Relaxed point defects in BiTa7O19 (P-6c2)

Each is one defect in a periodic cell, named by the atoms that it adds and removes. Nearby atoms may have rearranged, and its site needn't be the most stable one. Unless it was free, the lattice is the bulk crystal's, which may come from another functional.

Bi in place of one O atom (Bi7O113Ta42, charge +5), loosely relaxed in r2SCAN:
162
Lattice="9.3392 5.392 0 0 10.784 0 0 0 20.0554" pbc="T T T"
Ta 0.002 3.568 0.017
Bi 3.134 5.383 0.035
Ta 3.102 8.971 0.02
Bi 6.21 10.773 0.02
Ta 6.237 14.373 0.002
Bi 0.008 10.759 0.059
O 1.633 3.833 1.142
O 8.317 10.239 1.144
O 5.642 12.832 1.134
O 7.847 14.637 1.149
O 5.193 4.852 1.16
O 2.534 7.45 1.162
O 8.772 7.439 1.163
O 4.716 9.24 1.168
O 2.059 10.247 1.152
O 3.119 5.382 2.703
O 6.227 10.772 2.685
O 9.333 16.165 2.695
O 1.561 1.782 3.104
O 3.866 3.096 3.085
Ta 1.99 3.718 3.104
Ta 5.124 5.252 3.147
O 0.778 5.849 3.089
O 7.004 5.844 3.113
Ta 2.243 7.19 3.139
O 4.691 7.182 3.103
O 0.766 8.513 3.106
O 6.995 8.502 3.096
Ta 5.108 9.117 3.141
Ta 2.003 10.629 3.126
Ta 8.238 10.64 3.101
O 3.88 11.235 3.089
Ta 5.341 12.579 3.1
O 7.808 12.571 3.089
Ta 8.211 14.509 3.136
Ta 8.474 7.189 3.156
O 0.007 3.588 3.371
O 3.115 8.979 3.388
O 6.22 14.361 3.368
O 2.087 4.037 5.026
O 2.477 6.968 5.047
O 7.923 10.519 5.024
O 1.659 10.563 5.035
O 5.576 12.329 5.015
O 8.277 14.832 5.041
O 4.814 5.167 5.063
O 8.68 6.982 5.079
O 5.182 9.425 5.063
O 0.023 3.567 6.837
O 6.215 3.588 6.779
O 3.081 9.01 6.789
Ta 5.384 12.573 6.842
Ta 2.004 3.776 6.854
Ta 5.094 5.251 6.921
Ta 2.233 7.194 6.889
Ta 8.445 7.173 6.932
Ta 5.081 9.136 6.912
Ta 8.218 10.606 6.851
Ta 1.981 10.672 6.862
O 7.749 12.554 6.946
Ta 8.216 14.494 6.879
O 1.608 1.804 6.995
O 3.893 3.142 6.986
O 0.785 5.803 6.955
O 6.973 5.861 7.031
O 4.656 7.205 7.013
O 0.734 8.472 6.973
O 7.01 8.548 7.023
O 3.896 11.244 6.981
O 6.238 10.778 7.45
O 9.328 16.145 7.434
O 3.097 5.407 7.454
O 2.448 7.541 8.937
O 8.399 10.325 8.948
O 7.795 14.513 8.929
O 1.841 3.671 9.031
O 5.167 4.852 8.985
O 8.81 7.436 8.991
O 4.695 9.301 8.973
O 2.096 10.505 9.011
O 5.435 12.75 8.994
Bi 6.229 10.8 9.914
Bi 3.078 1.811 9.976
Bi 3.117 5.414 10.026
Ta 9.305 9.049 9.998
Ta 6.257 14.381 10.039
Bi 9.325 16.129 10.006
Ta 3.073 8.959 10.054
O 1.035 1.875 11.142
O 4.308 3.548 11.073
O 3.957 10.604 11.14
O 1.055 4.815 11.19
O 7.161 4.857 11.211
O 3.745 7.58 11.22
O 7.858 9.102 11.231
O 1.44 9.236 11.177
O 6.756 12.829 11.178
O 3.231 5.369 12.715
O 6.252 10.829 12.657
O 0.105 10.782 12.8
O 2.166 3.198 13.116
O 1.609 7.133 13.07
O 7.894 7.221 13.108
O 5.425 8.647 13.092
O 8.587 11.201 13.097
O 4.169 12.425 13.146
O 8.542 13.886 13.055
Ta 0.624 1.89 13.216
Ta 4.108 3.587 13.218
O 6.091 3.552 13.245
Ta 1.197 5.185 13.198
Ta 7.284 5.277 13.189
O 5.569 6.087 13.19
Ta 3.995 7.225 13.204
Ta 1.055 8.98 13.179
Ta 7.365 9.234 13.215
Ta 4.407 10.521 13.224
Ta 7.166 12.59 13.15
O 3.037 9.185 13.272
O 9.285 9.033 13.587
O 0.972 1.454 14.969
O 4.11 4.007 15.022
O 7.644 5.093 15
O 1.487 5.216 15.04
O 3.73 7.101 15.04
O 1.054 9.302 15.03
O 7.161 9.446 15.044
O 6.819 12.367 14.983
O 4.502 10.557 15.079
O 0.007 3.545 16.559
O 6.228 3.597 16.661
O 3.092 9.003 16.769
Ta 7.381 5.21 16.94
O 5.453 5.81 16.941
O 7.807 7.155 16.917
O 8.509 11.152 16.943
Ta 7.023 12.549 16.927
Ta 0.896 1.794 16.959
O 2.329 3.212 16.991
Ta 4.26 3.791 16.959
Ta 1.116 5.176 16.952
O 1.437 7.126 17.019
Ta 4.043 7.219 16.974
O 5.51 8.46 17.017
Ta 1.075 8.991 16.962
Ta 7.379 9.121 16.965
Ta 4.19 10.678 17.008
O 4.726 12.61 16.983
O 8.512 13.879 16.982
O 2.436 11.411 17.087
O 0.05 10.745 17.274
O 3.118 5.433 17.368
O 6.196 10.754 17.403
O 0.584 2.051 18.891
O 4.617 3.872 18.923
O 1.018 4.829 18.91
O 7.272 4.853 18.894
O 3.709 7.456 18.928
O 1.479 9.226 18.923
O 7.737 9.199 18.913
O 6.796 12.849 18.906
O 4.148 10.264 18.961

Bi in place of one O atom (Bi7O113Ta42, charge -1), loosely relaxed in r2SCAN:
162
Lattice="9.3392 5.392 0 0 10.784 0 0 0 20.0554" pbc="T T T"
Ta 3.162 8.98 0.019
Bi 6.254 10.744 0.002
Bi 9.084 16.018 0.022
Bi 7.25 7.349 0.597
O 1.618 3.868 1.132
O 8.354 10.407 1.124
O 5.552 12.763 1.12
O 5.178 4.825 1.181
O 2.55 7.412 1.167
O 4.751 9.224 1.188
O 2.176 10.183 1.173
O 7.72 14.55 1.17
O 6.198 10.778 2.636
O 9.322 16.106 2.61
O 3.119 5.369 2.762
O 1.44 1.706 3.04
O 3.758 2.89 3.043
Ta 2.039 3.674 3.111
O 0.671 5.874 3.115
Ta 2.103 7.131 3.13
O 4.919 7.207 3.079
O 0.728 8.538 3.072
Ta 1.98 10.497 3.121
O 7.676 12.562 3.138
O 0.03 3.564 3.232
Ta 5.164 5.333 3.157
Ta 8.612 7.132 3.151
O 7.056 8.688 3.24
Ta 5.098 9.165 3.19
Ta 8.144 10.558 3.181
O 3.884 11.103 3.153
Ta 5.346 12.525 3.171
Ta 8.104 14.514 3.17
O 7.086 5.682 3.269
O 6.107 3.555 3.355
O 3.107 8.86 3.396
O 2.022 3.992 4.991
O 4.758 5.134 5.016
O 2.432 6.929 5.01
O 8.5 7.011 5.048
O 1.64 10.528 5.017
O 5.538 12.315 5.046
O 8.295 14.758 5.046
O 5.178 9.465 5.076
O 7.945 10.579 5.067
O 3.113 8.993 6.69
O 9.283 8.987 6.726
O 6.208 14.326 6.691
O 1.502 1.798 6.923
O 3.845 3.145 6.95
Ta 1.93 3.752 6.889
Ta 5.085 5.195 6.89
Ta 2.268 7.198 6.883
O 4.624 7.152 6.938
Ta 8.443 7.175 6.923
Ta 5.115 9.087 6.931
Ta 1.958 10.626 6.894
Ta 5.279 12.563 6.928
Ta 8.202 14.523 6.929
O 0.794 5.826 6.965
O 6.978 5.783 6.974
O 6.932 8.424 7.039
O 0.78 8.533 6.962
Ta 8.229 10.692 6.952
O 3.81 11.287 6.985
O 7.854 12.588 7.021
O 3.091 5.376 7.365
O 9.315 5.385 7.374
O 6.208 10.779 7.353
O 1.609 3.819 8.889
O 5.183 4.858 8.892
O 8.716 7.443 8.929
O 2.513 7.454 8.892
O 4.718 9.245 8.898
O 2.063 10.262 8.892
O 8.303 10.266 8.914
O 5.61 12.843 8.899
O 7.842 14.62 8.916
Ta 0.001 3.568 10.031
Ta 6.227 3.595 10.029
Bi 3.115 5.403 10.002
Ta 3.095 8.993 10.028
Bi 0.007 0.012 10.073
Bi 6.216 10.784 10.059
O 1.038 4.884 11.14
O 3.707 7.457 11.147
O 0.592 2.069 11.176
O 4.602 3.85 11.159
O 7.253 4.88 11.164
O 7.715 9.242 11.165
O 1.492 9.254 11.166
O 4.138 10.268 11.159
O 6.815 12.853 11.158
O 0.002 0.019 12.689
O 3.118 5.397 12.669
O 6.235 10.793 12.686
O 2.358 3.092 13.091
Ta 4.208 3.709 13.125
Ta 1.104 5.296 13.1
O 5.497 5.902 13.069
O 1.539 7.22 13.083
Ta 4.006 7.181 13.137
O 7.796 7.196 13.132
O 5.46 8.543 13.086
Ta 7.355 9.119 13.147
O 2.338 11.225 13.11
O 8.585 11.308 13.074
O 4.664 12.575 13.085
O 8.553 13.965 13.115
Ta 0.863 1.804 13.209
Ta 7.353 5.234 13.16
Ta 1.135 9.158 13.176
Ta 4.24 10.624 13.164
Ta 7.087 12.602 13.161
O 0.016 3.628 13.354
O 6.211 3.61 13.358
O 3.13 8.977 13.365
O 4.167 4.072 15
O 1.517 5.196 14.957
O 7.673 5.168 15.042
O 3.832 6.956 15.018
O 1.069 9.477 15.031
O 7.267 9.48 15.006
O 4.535 10.601 15.034
O 6.884 12.374 15.026
O 0.668 1.602 15.064
O 9.335 9.058 16.626
O 3.21 9.033 16.657
O 6.246 14.32 16.669
Ta 1.211 5.254 16.819
O 8.731 11.413 16.849
O 2.304 3.257 16.911
Ta 4.259 3.777 16.872
Ta 7.373 5.194 16.922
O 1.697 7.231 16.877
Ta 3.999 7.214 16.904
Ta 7.337 9.116 16.882
Ta 1.215 9.201 16.941
Ta 4.222 10.739 16.925
Ta 7.24 12.583 16.902
Ta 0.814 1.861 17.008
O 5.492 5.804 16.963
O 7.87 7.189 17.01
O 5.541 8.427 17.004
O 2.276 11.223 16.992
O 4.471 12.632 16.992
O 8.623 14.006 16.96
O 6.229 10.832 17.206
O 3.17 5.418 17.364
O 0.006 0.026 17.487
O 7.849 9.603 18.714
O 1.668 9.117 18.843
O 0.7 2.314 18.903
O 4.579 3.835 18.906
O 7.213 4.643 18.861
O 1.086 5.101 18.865
O 3.807 7.406 18.938
O 4.198 10.243 18.892
O 6.795 12.761 18.883
Ta 0.092 3.859 19.983
Bi 3.208 5.474 20.03
Ta 6.118 14.261 20.052

Bi in place of one O atom (Bi7O113Ta42, charge -3), loosely relaxed in r2SCAN:
162
Lattice="9.3392 5.392 0 0 10.784 0 0 0 20.0554" pbc="T T T"
Ta 0.001 3.686 0.033
Ta 3.096 8.958 0.034
Bi 6.232 10.71 0.025
Ta 6.22 14.313 0.005
Bi 0.106 0.637 0.187
Bi 6.958 7.343 0.466
O 1.698 3.882 1.132
O 8.37 10.433 1.132
O 5.564 12.756 1.13
O 5.16 4.771 1.196
O 2.527 7.41 1.179
O 4.701 9.248 1.218
O 7.722 14.524 1.193
O 2.199 10.146 1.266
O 6.196 10.766 2.636
O 0.007 10.731 2.695
O 3.128 5.394 2.781
Ta 8.547 7.173 2.985
O 1.556 1.733 3.1
O 3.828 2.983 3.06
Ta 2.048 3.69 3.103
O 0.706 5.848 3.143
Ta 2.12 7.149 3.14
O 4.894 7.199 3.097
O 0.709 8.492 3.092
Ta 8.157 10.569 3.144
Ta 5.378 12.547 3.133
O 7.684 12.548 3.132
Ta 8.135 14.524 3.108
O 0.034 3.558 3.151
Ta 5.153 5.29 3.155
O 7.06 5.71 3.215
O 7.056 8.681 3.22
Ta 5.087 9.152 3.198
Ta 2.011 10.561 3.171
O 3.905 11.145 3.195
O 6.153 3.558 3.417
O 3.107 8.882 3.445
O 2.012 4.005 5.001
O 4.764 5.137 5.034
O 2.442 6.933 5.034
O 8.585 7.009 4.974
O 5.562 12.306 5.046
O 8.297 14.762 5.036
O 5.187 9.465 5.086
O 1.644 10.491 5.058
O 7.962 10.552 5.053
O 3.126 8.974 6.714
O 9.318 8.985 6.733
O 6.21 14.338 6.704
Ta 8.494 7.166 6.817
O 1.512 1.789 6.915
O 3.854 3.12 6.945
Ta 1.966 3.747 6.882
Ta 5.106 5.213 6.895
O 7.005 5.794 6.934
Ta 2.246 7.189 6.898
Ta 5.133 9.078 6.938
Ta 1.988 10.619 6.915
Ta 8.22 10.66 6.922
Ta 5.32 12.559 6.904
Ta 8.204 14.524 6.888
O 0.779 5.834 6.977
O 4.684 7.155 6.965
O 0.772 8.511 6.981
O 6.985 8.465 6.983
O 3.835 11.275 6.992
O 7.815 12.576 6.986
O 3.104 5.378 7.359
O 6.215 10.77 7.378
O 9.329 16.163 7.366
O 1.626 3.82 8.891
O 5.192 4.859 8.892
O 2.517 7.446 8.904
O 8.73 7.435 8.904
O 4.73 9.231 8.909
O 2.065 10.254 8.905
O 8.309 10.273 8.912
O 5.618 12.838 8.903
O 7.842 14.624 8.907
Bi 3.099 5.379 10.036
Bi 9.308 5.395 10.02
Ta 3.095 8.977 10.049
Ta 9.329 8.958 10
Bi 6.217 10.789 10.044
Ta 6.227 14.377 10.031
O 1.041 4.859 11.147
O 0.592 2.056 11.157
O 4.596 3.843 11.155
O 7.249 4.877 11.16
O 3.706 7.451 11.161
O 1.49 9.236 11.172
O 7.717 9.232 11.151
O 4.138 10.27 11.157
O 6.821 12.844 11.156
O 0.003 0.003 12.695
O 3.116 5.394 12.673
O 6.231 10.784 12.671
Ta 0.89 1.801 13.142
O 2.358 3.123 13.092
Ta 1.119 5.257 13.144
O 5.464 5.863 13.095
O 1.549 7.2 13.089
O 7.759 7.189 13.093
O 5.447 8.533 13.089
Ta 7.35 9.113 13.142
O 2.358 11.249 13.094
O 8.584 11.274 13.082
O 4.668 12.58 13.101
O 8.563 13.93 13.117
Ta 4.24 3.737 13.157
Ta 7.357 5.239 13.182
Ta 3.984 7.183 13.168
Ta 1.123 9.136 13.188
Ta 4.246 10.628 13.167
Ta 7.094 12.581 13.163
O 0.009 3.602 13.349
O 6.23 3.598 13.338
O 3.12 8.988 13.359
O 0.635 1.57 14.996
O 4.173 4.075 15.011
O 1.489 5.199 14.992
O 7.64 5.172 15.04
O 3.782 6.97 15.033
O 1.06 9.439 15.042
O 7.253 9.477 14.987
O 4.537 10.572 15.033
O 6.859 12.365 15.02
O 0.018 3.655 16.577
O 6.223 14.364 16.632
O 3.146 9.007 16.667
O 2.352 3.161 16.84
Ta 0.855 1.84 16.888
Ta 4.238 3.722 16.91
Ta 1.147 5.287 16.894
O 1.598 7.222 16.945
Ta 4.004 7.212 16.939
Ta 7.379 9.15 16.891
Ta 4.243 10.642 16.94
O 8.641 11.368 16.859
Ta 7.142 12.608 16.918
Ta 7.359 5.23 16.968
O 5.494 5.893 16.964
O 7.822 7.219 16.992
O 5.478 8.535 16.981
Ta 1.158 9.191 16.982
O 2.325 11.235 16.978
O 4.592 12.583 16.982
O 8.581 13.983 16.989
O 3.147 5.4 17.346
O 6.236 10.816 17.259
O 0.005 0.049 17.351
O 7.861 9.535 18.727
O 0.727 2.326 18.79
O 7.115 4.696 18.823
O 4.538 3.807 18.906
O 1.08 4.966 18.87
O 3.74 7.431 18.916
O 1.607 9.192 18.882
O 4.169 10.231 18.918
O 6.792 12.786 18.891
Bi 3.132 5.356 20.001

Bi in place of one O atom (Bi7O113Ta42, charge +2, atomic moments summing to 0.8 μB), loosely relaxed in r2SCAN:
162
Lattice="9.3392 5.392 0 0 10.784 0 0 0 20.0554" pbc="T T T"
Ta 3.113 9.017 0.005
Ta 6.228 14.316 0.002
Bi 9.286 16.086 -0.001
Bi 6.921 7.316 0.547
O 1.539 3.762 1.141
O 5.25 4.885 1.146
O 8.333 10.331 1.123
O 7.869 14.587 1.122
O 2.589 7.466 1.15
O 4.728 9.303 1.188
O 2.111 10.241 1.153
O 5.628 12.814 1.164
O 3.108 5.348 2.637
O 9.338 5.393 2.609
O 6.924 8.192 2.711
O 6.249 10.728 2.786
O 1.419 1.788 3.106
O 3.855 3.168 3.103
Ta 1.908 3.766 3.146
O 0.861 5.793 3.097
O 4.629 7.096 3.104
O 0.851 8.589 3.094
Ta 5.146 9.02 3.144
Ta 8.276 10.765 3.109
O 3.772 11.324 3.085
Ta 5.25 12.518 3.142
O 7.968 12.619 3.051
Ta 5.07 5.099 3.189
O 7.041 5.698 3.153
Ta 2.328 7.189 3.153
Ta 1.963 10.57 3.153
Ta 8.207 14.562 3.154
Ta 8.556 7.106 3.292
O 9.217 8.96 3.252
O 6.225 14.272 3.331
O 3.184 8.991 3.38
O 2.01 4.002 5.013
O 4.781 5.116 5.044
O 2.484 6.933 5.018
O 5.313 9.336 4.99
O 7.971 10.53 4.985
O 1.658 10.564 5.022
O 5.582 12.336 5.001
O 8.324 14.808 5.028
O 8.614 6.946 5.087
O 3.111 8.981 6.624
O 9.337 8.934 6.706
O 6.249 14.374 6.686
O 3.903 3.119 6.946
Ta 1.999 3.71 6.926
Ta 5.102 5.232 6.937
O 0.785 5.83 6.943
Ta 2.266 7.178 6.915
Ta 5.075 9.146 6.91
Ta 2.006 10.647 6.918
Ta 8.249 10.625 6.882
O 3.93 11.195 6.926
Ta 5.391 12.579 6.892
O 7.805 12.562 6.939
Ta 8.246 14.497 6.924
O 1.65 1.78 6.991
O 6.964 5.864 7.002
O 4.643 7.18 6.956
Ta 8.401 7.195 7.042
O 0.776 8.485 6.979
O 6.961 8.496 7.005
O -0.001 -0.001 7.347
O 6.248 10.773 7.325
O 3.109 5.366 7.378
O 1.617 3.826 8.895
O 5.198 4.86 8.907
O 8.721 7.441 8.948
O 2.553 7.46 8.89
O 4.747 9.241 8.888
O 2.107 10.245 8.88
O 8.317 10.245 8.881
O 5.658 12.84 8.885
O 7.861 14.622 8.899
Ta 0.018 3.614 10.047
Bi 3.156 5.406 10.043
Ta 3.133 8.993 10.034
Bi 6.246 10.784 10.034
Ta 6.244 14.36 10.035
Bi 0.015 10.759 10.103
O 0.595 2.082 11.181
O 4.63 3.856 11.174
O 1.04 4.902 11.15
O 7.284 4.864 11.165
O 3.724 7.451 11.158
O 1.511 9.253 11.168
O 7.729 9.269 11.174
O 4.166 10.262 11.171
O 6.826 12.846 11.174
O 0.015 0.019 12.682
O 3.128 5.399 12.683
O 6.244 10.798 12.724
O 2.355 3.121 13.096
Ta 1.118 5.288 13.114
O 5.495 5.889 13.092
O 1.558 7.216 13.103
Ta 4.012 7.192 13.148
O 7.804 7.196 13.123
O 5.476 8.53 13.108
O 2.343 11.246 13.125
O 8.603 11.312 13.093
O 4.655 12.584 13.103
O 8.574 13.961 13.125
Ta 0.874 1.818 13.174
Ta 4.23 3.721 13.153
Ta 7.358 5.241 13.157
Ta 7.358 9.121 13.151
Ta 1.148 9.153 13.169
Ta 4.246 10.643 13.167
Ta 7.11 12.604 13.167
O 0.016 3.63 13.365
O 6.229 3.607 13.384
O 3.14 8.991 13.378
O 4.155 4.054 15.041
O 1.482 5.178 14.999
O 7.684 5.182 15.045
O 3.79 6.956 15.03
O 1.066 9.49 15.041
O 7.29 9.471 15.031
O 0.653 1.633 15.079
O 4.552 10.59 15.055
O 6.888 12.372 15.05
O 3.184 9.034 16.72
O 6.242 14.346 16.725
Ta 1.197 5.268 16.839
O 9.315 9.07 16.768
Ta 4.255 3.78 16.918
Ta 7.366 5.202 16.909
O 1.666 7.237 16.911
Ta 3.967 7.201 16.901
Ta 7.295 9.096 16.884
Ta 1.198 9.21 16.919
Ta 4.216 10.743 16.92
O 8.712 11.408 16.935
Ta 7.23 12.594 16.906
Ta 0.808 1.859 16.955
O 2.286 3.232 17.006
O 5.464 5.816 16.965
O 7.832 7.185 16.995
O 5.505 8.434 16.982
O 2.282 11.24 17.003
O 4.502 12.634 17.006
O 8.603 14.026 16.977
O 6.242 10.827 17.322
O 3.139 5.415 17.423
O 0.008 0.038 17.464
O 4.642 3.862 18.931
O 7.235 4.9 18.949
O 1.04 5.121 18.93
O 1.544 9.18 18.907
O 7.703 9.333 18.86
O 4.18 10.264 18.907
O 6.845 12.842 18.901
O 0.549 2.183 18.999
O 3.791 7.437 18.953
Ta 0.118 3.847 19.925
Bi 6.204 10.806 20.009
Bi 3.259 5.497 20.05

Bi in place of one O atom (Bi7O113Ta42, charge +4, atomic moments summing to 0.7 μB), loosely relaxed in r2SCAN:
162
Lattice="9.3392 5.392 0 0 10.784 0 0 0 20.0554" pbc="T T T"
Bi 3.142 5.468 0.015
Bi 6.186 10.73 0
Ta 6.231 14.269 0.009
Bi 6.526 6.936 0.155
O 1.459 3.765 1.065
O 5.346 5.122 1.077
O 2.569 7.446 1.118
O 4.889 9.074 1.065
O 2.162 10.247 1.102
O 8.33 10.247 1.067
O 5.542 12.885 1.141
O 7.866 14.571 1.075
O 9.336 5.415 2.528
O 3.094 5.352 2.586
O 6.213 10.736 2.684
O 6.953 8.178 2.767
O 7.969 12.62 2.988
O 1.4 1.8 3.08
O 3.87 3.23 3.06
Ta 1.872 3.781 3.114
O 7.059 5.681 3.145
O 0.853 5.792 3.06
O 4.61 7.073 3.104
Ta 2.336 7.211 3.146
O 0.863 8.615 3.066
Ta 5.227 8.948 3.129
Ta 1.958 10.582 3.145
Ta 8.272 10.769 3.069
O 3.721 11.403 3.052
Ta 5.224 12.522 3.139
Ta 8.205 14.575 3.126
Ta 5.045 5.078 3.205
O 9.205 8.962 3.234
Ta 8.541 7.096 3.319
O 3.224 9.017 3.26
O 6.224 14.274 3.278
O 7.955 10.561 4.941
O 2.015 3.993 4.972
O 4.798 5.139 5.04
O 2.478 6.961 4.999
O 5.31 9.323 4.961
O 1.671 10.556 4.999
O 5.564 12.347 4.984
O 8.32 14.782 5.003
O 8.635 6.918 5.092
O 3.104 8.977 6.621
O 6.231 3.606 6.681
O 9.338 8.946 6.661
O 3.855 3.072 6.929
Ta 1.99 3.726 6.903
Ta 5.133 5.284 6.95
O 0.781 5.813 6.918
Ta 2.246 7.173 6.912
Ta 5.073 9.16 6.889
Ta 1.993 10.64 6.915
Ta 8.22 10.605 6.853
O 3.91 11.191 6.914
Ta 5.357 12.597 6.886
O 7.803 12.555 6.926
Ta 8.233 14.472 6.911
O 1.577 1.777 6.983
O 6.97 5.91 7.005
O 4.669 7.204 6.953
Ta 8.444 7.207 7.049
O 0.769 8.478 6.976
O 6.997 8.551 6.979
O 3.119 5.37 7.343
O 6.228 10.789 7.316
O 9.326 16.155 7.343
O 1.604 3.838 8.879
O 5.182 4.864 8.9
O 2.562 7.453 8.88
O 4.746 9.247 8.88
O 2.101 10.239 8.877
O 8.311 10.243 8.871
O 5.643 12.844 8.876
O 7.843 14.625 8.89
O 8.723 7.444 8.954
Ta 0.02 3.627 10.045
Bi 3.15 5.398 10.046
Ta 3.136 8.991 10.022
Bi 6.243 10.776 9.988
Ta 6.227 14.355 10.031
Bi 0.005 10.754 10.08
O 0.599 2.088 11.191
O 4.628 3.871 11.186
O 1.029 4.903 11.167
O 7.278 4.864 11.162
O 3.707 7.446 11.167
O 1.503 9.246 11.169
O 7.715 9.265 11.175
O 4.16 10.246 11.182
O 6.809 12.847 11.175
O 0.011 0.018 12.701
O 3.117 5.402 12.72
O 6.229 10.793 12.752
O 2.336 3.149 13.11
Ta 1.117 5.256 13.134
Ta 7.342 5.251 13.129
O 5.476 5.879 13.101
O 1.539 7.194 13.147
Ta 4.002 7.204 13.143
O 7.788 7.198 13.117
O 5.478 8.524 13.147
Ta 1.13 9.125 13.137
Ta 7.353 9.129 13.132
O 2.343 11.282 13.147
O 8.583 11.285 13.116
O 4.647 12.595 13.102
Ta 7.102 12.597 13.15
O 8.571 13.94 13.112
Ta 0.866 1.821 13.165
Ta 4.232 3.733 13.176
Ta 4.227 10.657 13.16
O 0 3.616 13.337
O 6.231 3.611 13.404
O 3.122 8.997 13.38
O 7.692 5.209 15.038
O 3.751 6.947 15.029
O 1.045 9.516 15.027
O 6.84 12.382 15.048
O 0.659 1.746 15.14
O 4.139 4.019 15.081
O 1.365 5.072 15.061
O 7.395 9.415 15.08
O 4.553 10.568 15.061
O 3.151 8.988 16.737
O 6.205 3.634 16.764
Ta 7.378 5.227 16.871
Ta 1.13 5.374 16.874
Ta 4.016 7.174 16.874
O 1.555 7.255 16.893
Ta 7.327 9.129 16.905
Ta 1.169 9.213 16.866
Ta 4.253 10.642 16.922
O 8.605 11.362 16.916
Ta 7.113 12.628 16.888
Ta 0.819 1.825 16.994
Ta 4.192 3.693 16.951
O 5.538 5.963 16.958
O 7.871 7.219 16.964
O 5.476 8.558 16.968
O 2.296 11.199 17.034
O 4.638 12.57 17.008
O 8.548 14.035 16.962
O 2.32 3.092 17.097
O -0.001 3.703 17.308
O 3.121 5.404 17.363
O 6.27 10.813 17.431
O 0.005 0.017 17.496
O 4.637 3.875 18.939
O 3.789 7.398 18.929
O 1.517 9.144 18.918
O 4.174 10.236 18.932
O 6.893 12.917 18.91
O 7.175 5.116 19.004
O 1.049 5.28 18.989
O 7.461 9.028 19.092
O 0.479 2.039 19.178
Ta 0.098 3.869 19.783
Ta 3.134 8.972 20.044
Bi 0.139 10.581 19.994

Bi in place of one O atom (Bi7O113Ta42, charge -2, atomic moments summing to 0.8 μB), loosely relaxed in r2SCAN:
162
Lattice="9.3392 5.392 0 0 10.784 0 0 0 20.0554" pbc="T T T"
Bi 9.069 5.313 0.016
Ta 3.145 8.979 0.02
Bi 6.268 10.726 0.008
Ta 6.119 14.265 0
Bi 7.136 7.344 0.573
O 1.644 3.878 1.148
O 8.356 10.389 1.134
O 5.558 12.763 1.121
O 5.169 4.794 1.186
O 2.534 7.413 1.16
O 4.734 9.231 1.196
O 2.177 10.198 1.17
O 7.728 14.562 1.157
O 6.2 10.781 2.638
O 9.316 16.13 2.585
O 3.122 5.384 2.776
O 1.456 1.718 3.036
O 3.776 2.906 3.057
Ta 2.042 3.674 3.102
Ta 5.161 5.336 3.149
O 0.671 5.912 3.118
Ta 2.111 7.146 3.132
O 4.907 7.215 3.085
Ta 8.584 7.163 3.093
O 0.737 8.571 3.071
Ta 1.973 10.519 3.115
O 7.681 12.575 3.126
O 7.056 8.691 3.236
Ta 5.093 9.174 3.192
Ta 8.154 10.57 3.166
O 3.888 11.115 3.152
Ta 5.354 12.533 3.171
Ta 8.108 14.531 3.157
O 0.039 3.594 3.255
O 7.083 5.695 3.258
O 6.117 3.564 3.359
O 3.105 8.879 3.397
O 2.024 4.008 4.999
O 4.778 5.138 5.016
O 2.437 6.943 5.014
O 8.559 7.029 5.023
O 1.648 10.543 5.017
O 8.304 14.76 5.039
O 5.18 9.466 5.081
O 7.949 10.595 5.07
O 5.542 12.317 5.051
O 3.127 9 6.698
O 9.281 9.001 6.744
O 6.211 14.317 6.697
O 1.501 1.804 6.924
O 3.853 3.157 6.95
Ta 1.929 3.761 6.879
Ta 5.086 5.184 6.888
O 6.991 5.764 6.944
O 4.62 7.147 6.943
Ta 2.282 7.206 6.886
Ta 8.462 7.176 6.884
Ta 5.132 9.077 6.934
Ta 1.956 10.62 6.89
Ta 8.241 10.719 6.939
Ta 5.271 12.558 6.927
Ta 8.2 14.543 6.919
O 0.805 5.84 6.964
O 6.928 8.397 7.028
O 0.797 8.561 6.959
O 3.802 11.302 6.995
O 7.877 12.606 7.029
O 3.094 5.378 7.369
O 9.319 5.394 7.382
O 6.217 10.778 7.355
O 1.616 3.83 8.897
O 5.195 4.864 8.897
O 8.725 7.442 8.928
O 2.508 7.456 8.898
O 4.725 9.24 8.9
O 2.065 10.271 8.901
O 8.303 10.277 8.917
O 5.614 12.845 8.899
O 7.847 14.628 8.918
Ta 0.001 3.57 10.021
Bi 3.105 5.399 10.012
Ta 3.095 8.993 10.032
Bi 6.232 10.783 10.047
Ta 6.231 14.38 10.028
Bi 0.007 0.02 10.061
O 0.596 2.068 11.178
O 4.603 3.846 11.159
O 1.039 4.876 11.152
O 7.252 4.882 11.167
O 3.703 7.459 11.152
O 1.492 9.248 11.171
O 7.714 9.239 11.16
O 4.137 10.268 11.158
O 6.824 12.849 11.156
O 0.004 0.014 12.698
O 3.12 5.396 12.673
O 6.234 10.79 12.679
O 2.355 3.115 13.101
Ta 4.225 3.724 13.135
Ta 1.118 5.269 13.128
O 5.482 5.879 13.078
O 1.547 7.207 13.098
O 7.781 7.192 13.123
O 5.457 8.534 13.083
Ta 7.352 9.119 13.146
O 2.35 11.244 13.104
O 8.587 11.289 13.085
O 4.664 12.581 13.085
O 8.561 13.945 13.109
Ta 0.873 1.801 13.203
Ta 7.353 5.238 13.16
Ta 3.995 7.185 13.15
Ta 1.13 9.143 13.177
Ta 4.24 10.631 13.157
Ta 7.095 12.59 13.158
O 0.01 3.614 13.357
O 6.223 3.603 13.354
O 3.126 8.984 13.362
O 4.174 4.066 15.009
O 1.51 5.178 14.982
O 7.669 5.165 15.041
O 3.822 6.96 15.023
O 1.061 9.47 15.03
O 7.264 9.479 14.998
O 4.542 10.583 15.025
O 6.869 12.374 15.022
O 0.666 1.588 15.058
O 0.015 3.648 16.634
O 3.181 9.012 16.643
O 6.237 14.339 16.666
O 8.689 11.375 16.845
O 2.322 3.202 16.92
Ta 4.24 3.73 16.884
Ta 7.36 5.216 16.922
Ta 1.19 5.264 16.862
O 1.655 7.219 16.899
Ta 4.013 7.212 16.921
Ta 7.364 9.141 16.887
Ta 1.193 9.184 16.944
Ta 4.238 10.678 16.921
Ta 7.204 12.593 16.903
Ta 0.831 1.839 16.995
O 5.516 5.865 16.97
O 7.859 7.201 17.011
O 5.513 8.491 16.99
O 2.294 11.212 16.988
O 4.515 12.597 16.978
O 8.617 13.976 16.96
O 6.235 10.829 17.215
O 3.173 5.404 17.342
O 9.338 5.411 17.46
O 7.847 9.59 18.719
O 7.211 4.641 18.849
O 1.647 9.127 18.846
O 0.716 2.242 18.914
O 4.574 3.823 18.897
O 1.102 5.031 18.876
O 3.779 7.415 18.921
O 4.192 10.229 18.893
O 6.793 12.759 18.886
Ta 0.051 3.742 20.016
Bi 3.15 5.444 20.024
